Relaxed point defects in Ba2ZnMoO6 (Fm-3m)

Each is one defect in a periodic cell, named by the atoms that it adds and removes. Nearby atoms may have rearranged, and its site needn't be the most stable one. Unless it was free, the lattice is the bulk crystal's, which may come from another functional.

O in place of one Zn atom (Ba12Mo6O37Zn5, charge -2), loosely relaxed in r2SCAN:
60
Lattice="8.1108 4.0554 -4.0554 4.0554 -8.1108 -4.0554 -4.0554 -4.0554 -8.1108" pbc="T T T"
Ba 6.15 -6.131 -14.26
O 1.915 -8.07 -12.159
Zn 4.059 -8.148 -12.153
O 4.074 -6.076 -12.17
Mo 4.075 -4.217 -12.222
O 5.991 -4.096 -12.189
Zn 8.094 -4.045 -12.16
O 6.193 -8.072 -12.128
O 8.108 -6.105 -12.045
O 4.086 -1.308 -11.59
O 4.068 -3.949 -10.353
Ba 2.006 -10.146 -10.168
O -0.017 -8.05 -10.221
Ba 2.04 -1.97 -10.167
O 4.041 -8.116 -10.082
Ba 2.022 -6.084 -10.125
Ba 6.088 -6.082 -10.107
O 0.085 -4.033 -10.055
Ba 6.094 -1.963 -10.139
O 8.031 -4.017 -10.036
O 4.097 0.214 -9.869
O 4.04 -6.155 -8.192
O -1.754 -3.944 -8.154
O 2.101 -8.097 -8.148
Mo 4.04 -8.104 -8.117
O 0.046 -5.963 -8.102
O 8.055 -5.966 -8.09
Mo 0.05 -4.032 -8.108
O 2.018 -4.019 -8.137
Zn 4.048 -4.036 -8.116
O 6.086 -4.034 -8.121
Mo 8.063 -4.03 -8.098
O 9.874 -3.977 -8.13
O 0.098 -2.085 -8.104
O 8.027 -2.094 -8.098
O 4.065 -1.868 -8.102
Mo 4.064 0.054 -8.077
O 6.007 0.058 -8.038
O 4.032 -8.031 -6.302
O 0.069 -4.032 -6.176
O 8.03 -4.036 -6.166
Ba 2.044 -1.996 -6.071
Ba 6.032 -2.028 -6.102
O 4.061 0.056 -6.11
Ba 6.051 2.098 -6.071
Ba 2.055 -6.107 -6.044
Ba 6.043 -6.108 -6.048
O 4.037 -4.014 -5.978
O 8.134 -0.134 -6.015
O 8.105 1.776 -4.555
O -0.016 -1.919 -4.069
O 6.208 -0.061 -4.07
O 1.916 0.018 -4.073
Zn 4.079 0.007 -4.05
O 4.037 -5.858 -4.049
Zn -0.002 -4.04 -4.045
O 2.107 -4.001 -4.039
Mo 4.044 -4.03 -4.049
O 4.051 -2.071 -4.046
Ba 2.053 -1.958 -2.023

O in place of one Zn atom (Ba12Mo6O37Zn5, charge -4), loosely relaxed in r2SCAN:
60
Lattice="8.1108 4.0554 -4.0554 4.0554 -8.1108 -4.0554 -4.0554 -4.0554 -8.1108" pbc="T T T"
Ba 6.144 -6.138 -14.197
O 4.505 -2.383 -12.295
O 1.926 -8.093 -12.16
Zn 4.089 -8.11 -12.171
O 6.218 -8.089 -12.164
O 6.117 -4.325 -12.173
Mo 4.147 -4.138 -12.2
O 4.066 -6.108 -12.147
O 8.178 -6.143 -12.066
Zn 8.109 -4.055 -12.144
O 4.079 -4.056 -10.26
Ba 2.019 -10.141 -10.154
O 0.01 -8.041 -10.229
Ba 2.07 -6.056 -10.179
Ba 6.006 -1.967 -10.164
O 4.069 -8.156 -10.085
Ba 6.107 -6.08 -10.127
Ba 2.036 -1.989 -10.136
O 0.065 -4.056 -10.047
O 8.023 -4.036 -10.045
O 4.219 0.134 -9.873
O 2.112 -8.096 -8.153
O 4.033 -6.176 -8.19
O 7.856 -2.021 -8.167
Mo 4.05 -8.104 -8.124
O 0.031 -5.976 -8.085
O 8.115 -5.977 -8.087
O 6.037 -4.062 -8.09
O -1.801 -4.011 -8.137
Mo 0.014 -4.047 -8.102
O 1.984 -4.05 -8.106
Zn 4.045 -4.027 -8.138
Mo 8.019 -3.997 -8.12
O 9.778 -3.656 -8.122
O 0.045 -2.103 -8.116
O 4.065 -1.896 -8.086
Zn 8.108 -0.008 -8.085
Mo 4.111 0.055 -8.07
O 6.03 0.041 -7.987
O 4.099 -8.017 -6.314
O 0.046 -4.011 -6.181
O 8.017 -4.032 -6.171
Ba 2.038 -6.083 -6.061
Ba 6.072 -6.084 -6.079
Ba 2.068 -1.991 -6.083
Ba 6.083 -2.004 -6.072
O 4.056 0.023 -6.11
O 4.032 -4.03 -5.977
O 8.175 -0.148 -6.017
Ba 6.161 2.1 -5.977
O 2.116 -4.005 -4.05
Mo 4.063 -4.04 -4.052
O 4.07 -2.067 -4.051
O -0.006 -1.936 -4.063
O 1.933 0.001 -4.092
Zn 4.13 0.047 -4.069
O 6.235 0.032 -4.082
O 4.058 -5.865 -4.04
O 7.167 3.06 -3.945
Ba 2.061 -1.984 -2.068

O in place of one Zn atom (Ba12Mo6O37Zn5, charge +1, atomic moments summing to 0.9 μB), loosely relaxed in r2SCAN:
60
Lattice="8.1108 4.0554 -4.0554 4.0554 -8.1108 -4.0554 -4.0554 -4.0554 -8.1108" pbc="T T T"
Ba 6.168 -6.152 -14.255
Zn 4.06 -8.246 -12.174
O 1.91 -8.074 -12.178
O 4.078 -6.042 -12.184
Mo 4.106 -4.271 -12.17
Zn 8.124 -4.077 -12.156
O 5.956 -3.987 -12.159
O 6.171 -8.136 -12.114
O 8.08 -6.158 -12.101
O 4.178 -1.709 -12.149
O 4.08 -3.957 -10.309
O -0.051 -8.071 -10.234
Ba 2.008 -6.165 -10.179
Ba 2.093 -1.941 -10.173
Ba 1.983 -10.158 -10.137
O 4.02 -8.12 -10.141
Ba 6.136 -6.118 -10.087
O -0.061 -4.067 -9.98
O 8.073 -4.033 -10.006
Ba 6.117 -2.049 -10.05
O 4.064 0.028 -9.878
O 2.074 -8.088 -8.188
Mo 4.026 -8.12 -8.18
O 4.01 -6.156 -8.215
O 8.076 -5.998 -8.055
O -0.03 -5.941 -8.113
O -3.653 -4.434 -8.148
O -2.32 -4.185 -8.093
Mo 0.252 -4.095 -8.119
Zn 4.159 -4.069 -8.091
O 6.147 -4.06 -8.084
Mo 8.108 -4.073 -8.07
O 9.929 -4.069 -8.082
O 2.026 -4.046 -8.132
O -0.116 -2.241 -8.13
O 8.088 -2.11 -8.056
O 4.052 -1.93 -8.058
Mo 4.066 0.003 -8.061
Zn 8.113 -0.003 -8.103
O 6.004 0.012 -8.044
O 4.002 -8.083 -6.364
O -0.068 -4.082 -6.273
Ba 6.018 -6.105 -6.094
O 8.076 -4.071 -6.129
Ba 6.048 -2.045 -6.095
O 4.08 0.026 -6.11
Ba 6.081 2.07 -6.083
Ba 2.097 -6.183 -5.992
O 4.014 -4.023 -5.985
Ba 2.052 -1.983 -6.036
O 8.139 0.104 -5.908
O 2.086 -4.015 -4.079
Mo 4.052 -4.049 -4.064
O -0.04 -1.934 -4.129
O 1.888 0.01 -4.105
Zn 4.04 0.005 -4.071
O 4.052 -5.868 -4.049
O 4.069 -2.05 -4.04
O 6.302 0.136 -4.034
Ba 2.05 -2.039 -2.111

O in place of one Zn atom (Ba12Mo6O37Zn5, charge -1, atomic moments summing to 0.9 μB), loosely relaxed in r2SCAN:
60
Lattice="8.1108 4.0554 -4.0554 4.0554 -8.1108 -4.0554 -4.0554 -4.0554 -8.1108" pbc="T T T"
Ba 6.15 -6.128 -14.27
O 1.927 -8.071 -12.156
Mo 4.077 -4.258 -12.213
O 5.949 -3.991 -12.192
Zn 4.052 -8.194 -12.147
O 6.176 -8.081 -12.135
O 4.081 -6.063 -12.144
O 8.062 -6.095 -12.066
O 4.117 -1.143 -11.729
O 4.071 -3.901 -10.361
Ba 2.017 -10.152 -10.167
O -0.02 -8.061 -10.224
O 4.044 -8.11 -10.092
Ba 2.002 -6.1 -10.112
Ba 6.108 -6.097 -10.08
O 0.077 -4.043 -10.057
Ba 2.02 -2.006 -10.117
Ba 6.117 -1.989 -10.091
O 8.041 -4.011 -10.021
O 4.082 0.2 -9.867
O 2.104 -8.106 -8.157
O 4.041 -6.157 -8.196
Zn -0.013 -8.101 -8.118
Mo 4.039 -8.109 -8.125
O 0.062 -5.988 -8.094
O 8.047 -5.97 -8.068
Mo 0.049 -4.066 -8.1
Zn 4.052 -4.055 -8.095
O -1.766 -4.043 -8.129
O 2.015 -4.04 -8.131
O 6.092 -4.03 -8.112
Mo 8.067 -4.046 -8.079
O 9.882 -4.042 -8.098
O 0.06 -2.122 -8.123
O 8.06 -2.093 -8.084
O 4.055 -1.872 -8.099
Mo 4.044 0.042 -8.077
O 5.995 0.053 -8.049
O 4.033 -8.054 -6.31
O 0.069 -4.055 -6.178
O 8.039 -4.036 -6.149
Ba 2.03 -2.005 -6.078
Ba 6.032 -2.034 -6.112
O 4.064 0.055 -6.112
Ba 6.005 2.097 -6.13
Ba 2.076 -6.116 -6.038
Ba 6.025 -6.122 -6.044
O 4.043 -4.01 -5.974
O 8.138 -0.056 -5.985
O 8.08 1.943 -4.52
Mo 4.057 -4.043 -4.052
O 4.081 -2.064 -4.054
O -0.013 -1.926 -4.075
O 1.916 0.01 -4.079
Zn 4.061 0.003 -4.055
O 6.253 0.044 -4.086
O 4.055 -5.866 -4.046
Zn 0.002 -4.037 -4.046
O 2.119 -4.001 -4.042
Ba 2.083 -1.97 -2.081

O in place of one Zn atom (Ba12Mo6O37Zn5, charge -3, atomic moments summing to 0.9 μB), loosely relaxed in r2SCAN:
60
Lattice="8.1108 4.0554 -4.0554 4.0554 -8.1108 -4.0554 -4.0554 -4.0554 -8.1108" pbc="T T T"
Ba 6.125 -6.099 -14.195
Zn 4.068 -8.105 -12.165
O 6.212 -8.094 -12.155
O 4.087 -6.059 -12.173
O 6.081 -4.205 -12.168
Mo 4.106 -4.102 -12.181
Zn 8.112 -4.054 -12.154
O 4.397 -2.29 -12.217
O 1.929 -8.076 -12.149
O 8.15 -6.148 -12.097
O 4.075 -4.071 -10.251
Ba 2.007 -10.158 -10.176
O 0.002 -8.05 -10.222
Ba 2.058 -6.064 -10.159
Ba 6.056 -1.982 -10.163
O 4.07 -8.131 -10.095
Ba 6.095 -6.078 -10.134
Ba 2.04 -1.995 -10.134
O 0.066 -4.044 -10.047
O 8.069 -4.029 -10.031
O 4.164 0.093 -9.898
O 2.124 -8.111 -8.152
O 4.042 -6.173 -8.183
Mo 4.058 -8.107 -8.135
O 0.06 -5.98 -8.1
O 8.109 -5.962 -8.091
Mo 0.035 -4.05 -8.101
O -1.787 -4.027 -8.122
O 1.997 -4.046 -8.104
Zn 4.049 -4.043 -8.124
O 6.077 -4.044 -8.101
Mo 8.037 -4.022 -8.099
O 9.837 -3.739 -8.058
O 0.055 -2.109 -8.105
O 7.929 -2.051 -8.124
O 4.069 -1.901 -8.085
Mo 4.087 0.031 -8.091
Zn 8.118 -0.01 -8.095
O 6.021 0.033 -8.042
O 4.119 -8.036 -6.329
O 8.01 -4.054 -6.156
O 0.06 -4.036 -6.176
Ba 6.061 -6.108 -6.055
Ba 2.058 -2 -6.08
Ba 6.082 -2.002 -6.069
O 4.076 0.032 -6.126
Ba 6.116 2.046 -6.077
Ba 2.06 -6.117 -6.04
O 4.05 -4.02 -5.973
O 8.163 -0.067 -6.004
O 0.002 -1.932 -4.088
O 1.946 0.005 -4.111
Zn 4.091 0.027 -4.064
O 6.225 0.034 -4.069
O 4.068 -5.86 -4.042
O 2.124 -4.005 -4.046
Mo 4.059 -4.035 -4.045
O 4.067 -2.068 -4.039
O 7.159 3.062 -4.047
Ba 2.028 -1.982 -2.02

O in place of one Mo atom (Ba12Mo5O37Zn6, charge +2, atomic moments summing to 3.5 μB), loosely relaxed in r2SCAN:
60
Lattice="8.1108 4.0554 -4.0554 4.0554 -8.1108 -4.0554 -4.0554 -4.0554 -8.1108" pbc="T T T"
Ba 6.11 -6.116 -14.206
Zn 4.048 -8.126 -12.321
O 6.25 -8.155 -12.182
O 1.847 -8.112 -12.23
Mo 4.077 -4.059 -12.162
Zn 7.983 -4.07 -12.151
O 8.103 -6.208 -12.12
O 4.074 -6.026 -12.135
O 5.999 -4.097 -12.122
O 4.098 -2.156 -12.129
Zn 4.077 0.016 -11.989
O 4.027 -7.957 -10.39
O -0.053 -8.134 -10.25
O 4.074 -4.084 -10.199
Ba 2.053 -10.04 -10.093
Ba 2.021 -6.121 -10.096
Ba 6.044 -6.146 -10.073
Ba 2.039 -2.046 -10.124
Ba 6.109 -2.013 -10.101
O -0.042 -4.055 -10.045
O 8.109 -4.101 -10.014
O 4.124 0 -9.978
O 4.027 -5.839 -8.275
O 1.808 -8.038 -8.202
O -0.062 -5.962 -8.086
O 8.113 -6.039 -8.09
Mo 8.138 -4.11 -8.133
O 10.106 -4.118 -8.141
O -1.987 -4.042 -8.127
Mo -0.036 -4.025 -8.103
O 1.848 -3.989 -8.109
O 6.25 -4.037 -8.068
Zn 4.046 -3.904 -8.098
O 8.183 -2.188 -8.112
O -0.078 -2.104 -8.138
O 4.113 -1.941 -8.076
Zn 8.134 -0.182 -8.126
Mo 4.084 0.023 -8.056
O 6.052 0.027 -8.048
O 4.377 -8.404 -7.82
O 4.095 -8.142 -6.39
Ba 2.052 -6.121 -6.193
O 8.169 -4.088 -6.168
O -0.045 -4.01 -6.171
Ba 6.046 -6.09 -6.123
Ba 1.989 -1.997 -6.073
Ba 6.097 -2.039 -6.068
O 4.054 -0.023 -6.125
Ba 6.103 2.052 -6.12
O 3.978 -4.024 -6.002
O 8.154 -0.037 -5.954
O 4.012 -5.991 -4.097
Mo 4.019 -4.059 -4.087
O 2.069 -4.038 -4.06
O 4.016 -2.117 -4.052
O 0.047 -1.7 -4.024
O 1.749 -0.076 -3.977
Zn 4.227 -0.032 -4.021
O 6.24 -0.012 -4.043
Ba 2.07 -2.058 -1.999

O in place of one Mo atom (Ba12Mo5O37Zn6, charge -2, atomic moments summing to 1.8 μB), loosely relaxed in r2SCAN:
60
Lattice="8.1108 4.0554 -4.0554 4.0554 -8.1108 -4.0554 -4.0554 -4.0554 -8.1108" pbc="T T T"
Ba 6.071 -6.063 -14.206
Zn 3.986 -8.154 -12.298
O 6.23 -8.106 -12.252
O 4.021 -5.954 -12.26
O 1.875 -8.135 -12.227
O 8.122 -6.172 -12.183
Mo 4.032 -4.053 -12.178
O 5.943 -4.059 -12.185
Zn 7.939 -4.058 -12.17
O 4.032 -2.141 -12.138
Zn 4.05 -0.005 -12.059
O 4.046 -8.116 -10.393
O 4.02 -4.026 -10.302
Ba 2.058 -10.107 -10.217
O 0.021 -8.09 -10.171
O 8.14 -4.075 -10.058
Ba 2.021 -2.034 -10.114
Ba 6.095 -2.027 -10.145
O 4.091 0.009 -10.08
Ba 2.171 -6.178 -10.02
Ba 5.899 -6.243 -9.958
O 0.084 -4.122 -9.978
O 3.609 -8.545 -8.2
O -0.035 -2.166 -8.185
O 6.002 -0.011 -8.16
O 2.211 -8.29 -8.106
O 8.148 -5.959 -8.099
O 4.045 -5.87 -8.085
Mo 0.029 -4.068 -8.096
Mo 8.112 -4.076 -8.129
Zn 4.018 -3.971 -8.064
O 6.226 -3.986 -8.128
O 8.151 -2.132 -8.116
O 4.066 -1.931 -8.136
Zn 8.124 -0.143 -8.135
Mo 4.07 0.036 -8.112
O 0.069 -6.032 -8.045
O -1.885 -4.105 -8.04
O 1.914 -3.976 -8.046
O 10.028 -4.041 -8.043
Ba 5.914 -6.222 -6.222
Ba 2.186 -6.148 -6.16
O 8.078 -4.057 -6.181
O 4.106 0.001 -6.242
O 0.033 -4.023 -6.131
Ba 6.066 -2.034 -6.089
Ba 1.925 -1.885 -6
O 8.075 0.061 -6.039
Ba 6.111 2.064 -6.047
O 3.978 -3.949 -5.909
O 4.039 -8.112 -5.84
O -0.208 -1.845 -4.069
O 6.151 0.01 -4.083
O 3.996 -5.932 -3.994
O 2.088 -3.955 -3.987
Mo 4.036 -4.008 -4.027
O 4.132 -2.119 -3.982
O 2.218 -0.043 -4.044
Zn 4.126 -0.039 -4.004
Ba 1.936 -1.873 -2.099

O in place of one Mo atom (Ba12Mo5O37Zn6, charge -4, atomic moments summing to 1.8 μB), loosely relaxed in r2SCAN:
60
Lattice="8.1108 4.0554 -4.0554 4.0554 -8.1108 -4.0554 -4.0554 -4.0554 -8.1108" pbc="T T T"
Ba 6.074 -6.067 -14.214
Zn 3.983 -8.159 -12.286
O 6.257 -8.175 -12.259
O 4.045 -5.931 -12.271
O 1.859 -8.16 -12.247
O 8.032 -6.232 -12.181
O 5.988 -4.062 -12.171
Mo 4.059 -4.038 -12.18
Zn 8 -4.037 -12.188
O 4.081 -2.14 -12.114
Zn 4.09 0.026 -12.072
O 4.063 -8.141 -10.405
O -0.107 -8.077 -10.256
O 4.042 -4.036 -10.297
Ba 2.082 -9.981 -10.115
Ba 2.038 -2.041 -10.125
Ba 6.1 -2.012 -10.133
O 4.118 -0.001 -10.071
Ba 5.891 -6.275 -9.957
O 0.1 -4.108 -9.99
O 8.026 -4.074 -9.974
Ba 2.183 -6.272 -9.948
O -0.041 -2.147 -8.216
O 6.038 0.032 -8.154
O 4.087 -8.713 -8.062
O 1.777 -8.169 -8.095
O 8.166 -5.967 -8.08
O -0.066 -5.947 -8.053
O 4.066 -5.879 -8.102
Mo 8.1 -4.091 -8.107
Mo 0.016 -4.031 -8.087
Zn 4.033 -3.988 -8.067
O 8.147 -2.123 -8.099
O 4.104 -1.954 -8.148
Zn 8.152 -0.15 -8.137
Mo 4.085 0.026 -8.115
O -1.901 -4.015 -8.041
O 1.905 -3.969 -8.044
O 6.216 -3.985 -8.03
O 10.008 -4.035 -8.026
Ba 2.193 -6.235 -6.244
Ba 5.9 -6.247 -6.231
O 4.149 -0.021 -6.246
O 0.017 -3.993 -6.136
O 8.098 -4.046 -6.147
Ba 6.088 -2.03 -6.078
Ba 6.146 2.183 -6.145
O 3.964 -3.948 -5.952
Ba 1.958 -1.881 -6.033
O 8.116 0.078 -6.031
O 4.04 -8.143 -5.857
O 2.072 -3.955 -4.059
Mo 4.02 -4.018 -4.066
O -0.026 -1.947 -4.073
O 2.278 -0.042 -4.059
O 6.185 0.039 -4.097
O 3.994 -5.93 -4.009
O 4.176 -2.127 -4.011
Zn 4.172 -0.046 -3.999
Ba 1.993 -1.875 -2.076

O in place of one Mo atom (Ba12Mo5O37Zn6, charge -6), loosely relaxed in r2SCAN:
60
Lattice="8.1108 4.0554 -4.0554 4.0554 -8.1108 -4.0554 -4.0554 -4.0554 -8.1108" pbc="T T T"
Ba 6.083 -6.048 -14.201
O 6.203 -8.34 -12.331
Zn 4.066 -8.168 -12.269
O 4.067 -5.957 -12.227
Mo 4.015 -4.049 -12.163
Zn 7.838 -3.919 -12.181
O 1.929 -8.094 -12.12
O 7.798 -6.306 -12.119
O 4.051 -2.15 -12.096
O 5.945 -4.038 -12
Zn 4.124 0.055 -12.039
O 4.139 -8.166 -10.379
O 3.898 -4.075 -10.277
Ba 2.309 -10.175 -10.198
O -0.252 -7.96 -10.244
Ba 2.056 -2.049 -10.142
Ba 6.102 -1.994 -10.124
O 4.144 0.005 -10.077
O 0.24 -4.18 -10.045
O 8.199 -3.955 -10.002
Ba 2.259 -6.33 -9.933
Ba 5.892 -6.284 -9.928
O 1.442 -8.706 -8.386
O -0.059 -2.216 -8.281
Mo 0.083 -4.113 -8.163
O 4.138 -1.997 -8.186
O 0.118 -6.031 -8.108
O 8.25 -5.907 -8.131
O 4.131 -5.823 -8.073
O -1.816 -4.16 -8.097
Mo 8.147 -4.051 -8.135
O 6.269 -3.967 -8.14
O 8.115 -2.05 -8.052
Mo 4.038 0.009 -8.092
O 5.935 -0.005 -8.132
Zn 4.029 -3.951 -8.044
O 1.949 -3.919 -7.986
O 10.038 -3.922 -7.953
O 2.496 -7.836 -7.896
Ba 6.372 2.278 -6.279
Ba 5.919 -6.221 -6.219
O 0.028 -4.153 -6.228
O 8.057 -4.043 -6.156
O 4.064 -0.106 -6.24
Ba 2.244 -6.079 -6.098
Ba 6.09 -2.049 -6.085
O 4.117 -3.974 -5.917
Ba 1.891 -1.89 -5.913
O 8.227 0.003 -5.949
O 4.124 -8.052 -5.792
O 2.18 -4.125 -4.158
O 6.169 0.04 -4.213
Zn 0.071 -4.118 -4.093
O 0.031 -2.233 -4.085
O 4.159 -2.107 -4.052
Mo 4.083 -4 -3.992
Zn 4.169 -0.034 -4.038
O 2.279 0.062 -4.024
O 4.162 -5.913 -3.888
Ba 1.879 -1.804 -2.238

O in place of one Mo atom (Ba12Mo5O37Zn6, charge +1, atomic moments summing to 0.9 μB), loosely relaxed in r2SCAN:
60
Lattice="8.1108 4.0554 -4.0554 4.0554 -8.1108 -4.0554 -4.0554 -4.0554 -8.1108" pbc="T T T"
Ba 6.087 -6.101 -14.214
Zn 4.034 -8.122 -12.302
O 1.875 -8.105 -12.222
O 6.191 -8.133 -12.179
O 4.062 -5.952 -12.222
O 6.005 -4.067 -12.157
Mo 4.08 -4.037 -12.186
O 4.086 -2.1 -12.187
O 8.08 -6.206 -12.127
Zn 8.004 -4.074 -12.148
Zn 4.082 0.009 -11.999
O 4.091 -8.153 -10.346
O -0.034 -8.14 -10.253
O 4.063 -4.01 -10.266
Ba 2.084 -10.033 -10.099
Ba 5.977 -6.168 -10.074
Ba 2.122 -6.134 -10.095
Ba 2.034 -2.032 -10.131
Ba 6.086 -2.014 -10.122
O -0.011 -4.069 -10.046
O 8.074 -4.099 -10.017
O 4.077 0.007 -9.988
O 1.853 -8.01 -8.183
O -0.041 -2.114 -8.155
O -0.023 -5.971 -8.079
O 8.079 -6.036 -8.097
O 4.108 -5.882 -8.115
O 6.183 -4.055 -8.09
Mo 8.11 -4.107 -8.137
O 10.061 -4.105 -8.144
O -1.956 -4.047 -8.117
Mo -0.017 -4.035 -8.112
O 1.877 -3.998 -8.111
Zn 4.035 -3.923 -8.099
O 8.125 -2.183 -8.122
O 4.076 -1.924 -8.088
Zn 8.135 -0.173 -8.12
Mo 4.056 0.024 -8.065
O 6.011 0.036 -8.064
O 4.391 -8.444 -7.777
O 4.112 -8.192 -6.346
Ba 2.093 -6.122 -6.181
O 8.127 -4.076 -6.189
O -0.027 -4.014 -6.166
Ba 6.03 -6.101 -6.111
Ba 1.978 -1.997 -6.062
Ba 6.084 -2.034 -6.079
O 4.027 -0.013 -6.134
Ba 6.101 2.06 -6.108
O 4.009 -4.001 -5.986
O 8.14 0.029 -6.012
O 4.026 -5.999 -4.094
O 2.093 -4.043 -4.066
Mo 4.036 -4.048 -4.074
O 6.226 0.024 -4.077
O 4.041 -2.113 -4.033
O 0.052 -1.736 -3.957
Zn 4.23 -0.037 -4.018
O 1.759 -0.121 -3.938
Ba 2.086 -2.072 -1.978

O in place of one Mo atom (Ba12Mo5O37Zn6, charge -1, atomic moments summing to 2.7 μB), loosely relaxed in r2SCAN:
60
Lattice="8.1108 4.0554 -4.0554 4.0554 -8.1108 -4.0554 -4.0554 -4.0554 -8.1108" pbc="T T T"
Ba 6.088 -6.082 -14.195
Zn 4.035 -8.156 -12.26
O 1.957 -8.161 -12.196
O 6.197 -8.096 -12.208
O 4.029 -5.941 -12.174
Zn 7.932 -4.054 -12.161
Mo 4.028 -4.047 -12.171
O 5.941 -4.037 -12.172
O 4.023 -2.083 -12.224
O 8.127 -6.169 -12.145
Zn 4.059 0.019 -12.019
O 4.05 -8.146 -10.314
O 4.025 -3.962 -10.269
O 0.073 -8.167 -10.187
Ba 6.064 -2.015 -10.155
Ba 2.153 -10.093 -10.062
O 0.032 -4.08 -10.064
O 8.116 -4.034 -10.056
Ba 2.005 -2.022 -10.137
Ba 2.143 -6.163 -10.045
Ba 5.946 -6.2 -10.01
O 4.074 0.003 -10.022
O -1.968 -4.102 -8.197
Mo -0.029 -4.077 -8.153
O -0.049 -2.168 -8.181
O 0.013 -6.026 -8.147
O 8.146 -5.932 -8.124
O 4.058 -5.839 -8.14
Mo 8.127 -4.052 -8.148
O 1.876 -4.006 -8.103
O 6.226 -3.969 -8.123
O 10.054 -4.012 -8.104
Zn 4.009 -3.925 -8.08
O 8.15 -2.091 -8.125
O 4.012 -1.931 -8.103
O 5.961 -0.066 -8.12
Zn 8.099 -0.108 -8.106
Mo 4.046 0.014 -8.086
O 2.211 -8.106 -7.932
O 3.606 -8.083 -7.667
O 3.842 -8.09 -6.259
Ba 5.986 -6.151 -6.219
O -0.054 -4.116 -6.234
O 8.119 -4.035 -6.186
O 4.088 -0.014 -6.198
Ba 2.053 -6.007 -6.111
Ba 6.085 -2.053 -6.079
Ba 6.101 1.992 -6.113
Ba 1.907 -1.948 -5.969
O 8.087 -0.027 -5.978
O 4.057 -4.003 -5.945
O 4.101 -6.029 -4.076
O -0.005 -2.254 -4.057
O 6.153 0.018 -4.066
O 2.189 -4.121 -4.01
Mo 4.096 -4.074 -4.031
O 4.131 -2.184 -3.998
O 2.19 -0.009 -4.046
Zn 4.125 -0.049 -4.038
Ba 1.933 -1.962 -2.168

O in place of one Mo atom (Ba12Mo5O37Zn6, charge -3, atomic moments summing to 2.8 μB), loosely relaxed in r2SCAN:
60
Lattice="8.1108 4.0554 -4.0554 4.0554 -8.1108 -4.0554 -4.0554 -4.0554 -8.1108" pbc="T T T"
Ba 6.077 -6.07 -14.209
Zn 4.001 -8.156 -12.283
O 6.241 -8.159 -12.248
O 1.876 -8.141 -12.226
O 8.05 -6.22 -12.186
O 4.05 -5.95 -12.249
O 5.985 -4.06 -12.176
Mo 4.056 -4.044 -12.179
Zn 7.996 -4.039 -12.183
O 4.075 -2.136 -12.132
Zn 4.078 0.023 -12.062
O 4.057 -8.126 -10.382
O 4.048 -4.028 -10.295
O -0.083 -8.078 -10.242
Ba 2.069 -9.998 -10.12
Ba 2.036 -2.042 -10.123
Ba 6.095 -2.019 -10.133
O 4.107 -0.004 -10.073
Ba 2.171 -6.237 -9.962
Ba 5.909 -6.243 -9.97
O 0.085 -4.09 -9.993
O 8.033 -4.076 -9.987
O -0.023 -2.135 -8.182
O 6.025 0.02 -8.154
O 4.079 -8.733 -8.15
O 1.791 -8.151 -8.09
O 8.167 -5.97 -8.09
O -0.063 -5.949 -8.064
O 4.065 -5.878 -8.095
Mo 8.106 -4.086 -8.112
O -1.913 -4.013 -8.051
Mo 0.007 -4.032 -8.089
O 1.906 -3.982 -8.055
Zn 4.034 -3.981 -8.068
O 8.144 -2.128 -8.097
O 4.092 -1.949 -8.135
Zn 8.152 -0.154 -8.139
Mo 4.078 0.029 -8.11
O 6.213 -3.994 -8.045
O 10.02 -4.041 -8.038
Ba 2.174 -6.214 -6.227
Ba 5.923 -6.228 -6.215
O 8.091 -4.054 -6.153
O 4.138 -0.012 -6.239
O 0.017 -4.006 -6.143
Ba 6.087 -2.03 -6.075
Ba 6.139 2.167 -6.141
Ba 1.978 -1.899 -6.035
O 8.112 0.061 -6.025
O 4.041 -8.136 -5.852
O 3.984 -3.967 -5.944
O 2.086 -3.973 -4.051
Mo 4.031 -4.018 -4.054
O -0.031 -1.972 -4.078
O 2.262 -0.032 -4.059
O 6.187 0.026 -4.088
O 4.006 -5.937 -4.011
O 4.151 -2.119 -4.018
Zn 4.169 -0.034 -4.004
Ba 1.996 -1.884 -2.078

O in place of one Mo atom (Ba12Mo5O37Zn6, charge -5, atomic moments summing to 0.9 μB), loosely relaxed in r2SCAN:
60
Lattice="8.1108 4.0554 -4.0554 4.0554 -8.1108 -4.0554 -4.0554 -4.0554 -8.1108" pbc="T T T"
Zn 8.141 -8.072 -16.123
Ba 6.086 -6.062 -14.199
O 1.856 -8.151 -12.286
O 6.227 -8.164 -12.269
Zn 4.002 -8.138 -12.265
O 4.034 -5.911 -12.305
O 8.039 -6.233 -12.152
O 5.994 -4.064 -12.159
Mo 4.054 -4.024 -12.18
Zn 8.006 -4.02 -12.189
O 4.098 -2.122 -12.09
O 4.043 -8.082 -10.39
O -0.105 -8.089 -10.271
O 4.037 -4.043 -10.296
Ba 1.996 -9.935 -10.187
Ba 2.036 -2.029 -10.116
Ba 6.092 -2.003 -10.137
O 4.088 0.047 -10.088
Ba 5.879 -6.256 -9.96
O 0.106 -4.048 -9.992
O 8.028 -3.999 -9.962
Ba 2.199 -6.28 -9.929
O 4.04 -1.959 -8.185
O 5.966 -0.089 -8.173
O 1.774 -8.141 -8.096
O -0.074 -5.946 -8.119
O 8.187 -5.933 -8.122
O 4.083 -5.847 -8.084
Mo 8.111 -4.073 -8.098
Mo 0.033 -4.026 -8.066
O 1.917 -3.975 -8.069
Zn 4.023 -3.958 -8.059
O -0.027 -2.142 -8.141
Zn 8.198 -0.152 -8.111
Mo 4.072 0.022 -8.108
O -1.896 -3.996 -8.029
O 6.219 -3.951 -8.028
O 10.011 -4.01 -8.014
O 8.166 -2.096 -8.031
Ba 2.194 -6.233 -6.266
Ba 5.904 -6.261 -6.231
O 0.06 -4.138 -6.175
O 4.129 -0.047 -6.248
Ba 6.203 2.246 -6.21
O 8.091 -4.074 -6.137
Ba 6.085 -2.02 -6.079
O 3.94 -3.871 -5.966
Ba 1.884 -1.809 -5.977
O 8.138 0.127 -6.006
O 4.035 -8.087 -5.841
O -0.334 -2.303 -4.342
O 3.958 -5.892 -4.056
Mo 4.014 -3.982 -4.091
O 2.092 -3.902 -4.056
O 2.312 0.046 -4.071
O 6.192 0.075 -4.115
O 4.206 -2.099 -3.975
Zn 4.192 -0.018 -3.984
O 0.323 -1.223 -3.752
Ba 2.074 -1.868 -2.009
